Relaxed structures from a DFT study of the aqueous cleavage of the Si-Si bond of Si(SiH3)F2-SiH3 (a cluster model of silicon) by HF2⁻ with NH4⁺; 3 further explicit waters, its parts already together

They can include metastable forms and fragments. Learned potentials proposed many of the starting structures.

The reactants' complex (4 F, 17 H, 1 N, 3 O and 3 Si atoms, singlet), relaxed in B3LYP-D4 in a continuum of water:
28
pbc="F F F"
F 0.269 0.555 -3.95
Si -0.578 0.692 -2.553
F -2.083 0.951 -3.16
Si -0.614 -1.433 -1.555
Si 0.095 2.702 -1.54
F 2.269 0.143 0.704
F 1.944 0.266 -1.573
N -0.13 0.57 1.991
O 2.188 -2.342 1.672
O -2.203 0.97 0.019
O -0.175 -2.081 3.05
H 0.279 -2.349 -2.31
H -1.998 -1.978 -1.611
H -0.187 -1.391 -0.14
H -1.039 3.666 -1.557
H 0.522 2.507 -0.137
H 1.218 3.289 -2.316
H 2.1 0.212 -0.523
H -0.898 0.752 1.314
H -0.104 1.318 2.69
H -0.282 -0.35 2.458
H 0.784 0.524 1.488
H 2.142 -2.953 0.921
H 2.258 -1.443 1.266
H -2.672 1.819 0.061
H -2.907 0.307 0.097
H 0.655 -2.285 2.549
H -0.857 -2.637 2.644

The products' complex (4 F, 17 H, 1 N, 3 O and 3 Si atoms, singlet), relaxed in B3LYP-D4 in a continuum of water:
28
pbc="F F F"
F -1.152 -1.68 -2.99
Si 0.086 -1.069 -2.105
F 1.165 -2.192 -2.786
Si 1.439 0.705 -2.826
Si 2.701 -0.54 1.042
F -1.063 0.052 -1.38
F 0.219 -1.809 -0.638
N -0.672 2.033 0.618
O -3.293 -0.671 0.113
O -0.474 0.58 2.976
O -1.338 -1.72 1.792
H 1.281 0.852 -4.3
H 2.872 0.416 -2.557
H 1.096 2.007 -2.197
H 3.791 0.102 1.82
H 3.296 -1.379 -0.026
H 1.883 -1.378 1.948
H 1.862 0.517 0.431
H 0.185 2.568 0.44
H -2.598 -0.372 -0.507
H -1.474 2.672 0.621
H -0.794 1.329 -0.132
H -2.123 -1.386 1.297
H -3.701 0.145 0.44
H -0.6 1.541 1.548
H -1.122 0.829 3.652
H -0.79 -0.292 2.62
H -0.68 -1.861 1.089

An intermediate (4 F, 17 H, 1 N, 3 O and 3 Si atoms, singlet), relaxed in B3LYP-D4 in a continuum of water:
28
pbc="F F F"
F 1.093 -1.252 0.908
Si 2.025 -0.377 -0.169
F 0.557 0.768 -0.29
Si 3.151 1.482 0.725
Si 1.661 -0.859 -2.443
F 3.325 -1.478 0.024
F -3.449 0.267 1.608
N -0.885 1.117 2.072
O -1.198 -2.676 0.131
O -3.033 -0.813 -0.441
O -1.641 0.974 -1.858
H 4.542 1.197 1.17
H 3.216 2.57 -0.291
H 2.397 2.018 1.894
H 2.671 -1.787 -3.021
H 1.683 0.394 -3.247
H 0.317 -1.476 -2.625
H -3.274 -0.25 0.636
H -1.879 0.812 1.949
H -0.433 0.543 2.793
H -0.859 2.1 2.366
H -0.368 1.009 1.177
H -1.481 -3.249 0.86
H -0.398 -2.223 0.46
H -2.557 -0.145 -1.016
H -2.361 -1.528 -0.247
H -2.006 1.87 -1.799
H -0.817 0.992 -1.325

An intermediate (4 F, 17 H, 1 N, 3 O and 3 Si atoms, singlet), relaxed in B3LYP-D4 in a continuum of water:
28
pbc="F F F"
F 1.219 0.878 -1.902
Si 0.992 -0.577 -2.538
F 2.429 -0.956 -3.16
Si 0.129 -2.256 -1.176
Si 2.873 -0.703 1.09
F -1.593 0.291 -1.549
F 0.109 -0.313 -3.858
N -0.586 2.58 -0.273
O -2.985 -0.508 0.191
O 0.48 1.357 1.994
O -1.736 -0.157 2.472
H -0.082 -1.731 0.188
H 1.094 -3.38 -1.173
H -1.152 -2.708 -1.771
H 4.375 -0.448 0.975
H 2.667 -1.167 -0.354
H 2.97 -2.102 1.697
H 1.271 0.753 1.768
H 0.103 3.104 -0.821
H -2.238 -0.063 -0.772
H -1.348 3.212 -0.001
H -0.966 1.799 -0.841
H -2.516 -0.374 1.076
H -3.812 -0.001 0.239
H -0.132 2.183 0.589
H 0.783 1.914 2.73
H -0.909 0.375 2.34
H -1.439 -1.003 2.841

An intermediate (4 F, 17 H, 1 N, 3 O and 3 Si atoms, singlet), relaxed in B3LYP-D4 in a continuum of water:
28
pbc="F F F"
F -1.688 -2.227 0.603
Si -1.696 -0.743 1.487
F -1.791 0.763 2.347
Si 0.55 -0.934 2.12
Si 2.448 -1.029 -1.578
F -2.148 0.047 0.106
F -2.969 -1.287 2.36
N -0.781 -2.28 -2.047
O -0.644 3.156 1.888
O 0.775 2.947 -0.201
O -0.111 1.1 -1.572
H 0.614 -1.117 3.597
H 1.268 0.326 1.793
H 1.256 -2.071 1.479
H 3.412 -0.883 -2.747
H 2.771 -2.471 -1.213
H 3.289 -0.345 -0.512
H 0.719 3.773 -0.713
H -1.419 -1.755 -2.656
H -1.191 -2.359 -1.097
H 0.136 -1.764 -1.972
H -0.623 -3.214 -2.442
H 0.179 3.055 0.645
H -1.362 3.8 1.777
H -1.088 2.294 2.058
H 0.381 2.136 -0.81
H 0.585 0.368 -1.607
H -0.871 0.715 -1.094
